Relaxed structures: Im-3m Fe(110) on P3121 GeO2(01-11)

6 cells of Fe(110) on 1 of GeO2(01-11), with [1-1-1] along [2-1-10]; the film is strained by +1.3% and −0.4% in the plane and −0.5% along its normal. The learned potential PET-MAD placed the film on the substrate, for up to three pairs of terminations. DFT then relaxed up to 6 Å on each side of the interface, with the rest of the substrate held and the rest of the film rigid, and the same atoms of each slab alone.

The interface (Fe36Ge18O36), relaxed in r2SCAN+rVV10:
90
Lattice="4.9275 0 0 2.4637 7.081 0 0 0 46.08" pbc="T T F"
O 1.922 3.822 7.022
Ge 1.347 3.501 8.538
O 4.547 3.68 8.892
O 1.713 1.775 9.081
O 2.029 4.395 9.955
Ge 3.739 4.542 10.135
Ge 1.084 0.762 10.257
O 4.21 6.26 10.266
O 4.343 1.021 10.671
O 4.205 3.881 11.718
O 1.928 1.11 12.125
Ge 3.634 0.478 12.158
O 6.314 5.869 12.298
Ge 5.172 4.695 12.897
O 4.369 1.251 13.533
Ge 1.1 1.782 13.64
O 1.296 3.524 13.649
O 4.19 5.61 14.012
O 1.726 1.236 15.174
O 3.76 3.322 15.537
Ge 3.564 5.064 15.546
O 6.833 5.595 15.653
Ge 2.727 2.137 16.296
O 4.369 5.761 16.938
Ge 6.027 6.292 17.046
O 3.76 0.952 17.055
O 1.726 3.039 17.418
O 6.654 5.745 18.58
O 1.296 0.75 18.943
Ge 1.1 2.492 18.952
O 4.369 3.023 19.059
Ge 2.727 6.647 19.701
O 1.905 3.189 20.344
Ge 3.564 3.72 20.451
O 3.76 5.462 20.46
O 4.19 0.467 20.823
O 4.19 3.173 21.985
O 6.223 5.26 22.348
Ge 6.027 7.001 22.357
O 1.905 0.451 22.464
Ge 5.184 4.079 23.097
O 4.393 0.604 23.733
O 1.291 2.887 23.815
Ge 1.123 1.141 23.896
O 4.035 4.979 24.066
O 1.707 0.691 25.465
Ge 3.269 4.398 25.51
O 6.517 4.891 25.573
O 3.58 2.704 25.704
Ge 2.627 1.573 26.744
O 4.014 5.312 26.857
O 3.886 0.216 27.077
Ge 5.837 5.531 27.073
O 5.478 3.329 28.008
Fe 0.262 0.027 28.855
Fe 3.593 4.758 28.888
Fe 1.928 2.313 28.98
Fe 2.752 0.033 29.116
Fe 4.338 2.383 29.135
Fe 6.1 4.67 29.184
Fe 1.073 1.179 31.014
Fe 2.729 3.553 31.039
Fe 4.367 5.906 31.035
Fe 6.859 5.94 31.028
Fe 3.535 1.191 31.058
Fe 5.186 3.55 31.107
Fe 2.707 0.014 33.05
Fe 0.248 0.026 33.052
Fe 1.884 2.379 33.051
Fe 4.345 2.378 33.06
Fe 3.544 4.748 33.05
Fe 6.013 4.753 33.052
Fe 1.065 1.208 35.059
Fe 3.529 1.208 35.059
Fe 2.708 3.568 35.059
Fe 5.171 3.568 35.059
Fe 4.35 5.929 35.059
Fe 6.814 5.929 35.059
Fe 0.244 0.028 37.067
Fe 2.708 0.028 37.067
Fe 1.886 2.388 37.067
Fe 4.35 2.388 37.067
Fe 3.529 4.748 37.067
Fe 5.993 4.748 37.067
Fe 1.065 1.208 39.076
Fe 3.529 1.208 39.076
Fe 2.708 3.568 39.076
Fe 5.171 3.568 39.076
Fe 4.35 5.929 39.076
Fe 6.814 5.929 39.076

The strained slab of Im-3m Fe(110) alone (Fe36), relaxed in r2SCAN+rVV10:
36
Lattice="4.9275 0 0 2.4637 7.081 0 0 0 24" pbc="T T F"
Fe 0.318 0.072 6.994
Fe 2.782 0.072 6.994
Fe 1.961 2.432 6.994
Fe 4.424 2.432 6.994
Fe 3.603 4.793 6.994
Fe 6.067 4.793 6.994
Fe 1.139 1.252 8.982
Fe 3.603 1.252 8.982
Fe 2.782 3.613 8.982
Fe 5.246 3.613 8.982
Fe 4.424 5.973 8.982
Fe 6.888 5.973 8.982
Fe 0.318 0.072 10.997
Fe 2.782 0.072 10.997
Fe 1.961 2.432 10.997
Fe 4.424 2.432 10.997
Fe 3.603 4.793 10.997
Fe 6.067 4.793 10.997
Fe 1.139 1.252 13.004
Fe 3.603 1.252 13.004
Fe 2.782 3.613 13.004
Fe 5.246 3.613 13.004
Fe 4.425 5.973 13.004
Fe 6.888 5.973 13.004
Fe 0.318 0.072 15.013
Fe 2.782 0.072 15.013
Fe 1.961 2.432 15.013
Fe 4.425 2.432 15.013
Fe 3.603 4.793 15.013
Fe 6.067 4.793 15.013
Fe 1.139 1.252 17.022
Fe 3.603 1.252 17.022
Fe 2.782 3.613 17.022
Fe 5.246 3.613 17.022
Fe 4.425 5.973 17.022
Fe 6.888 5.973 17.022
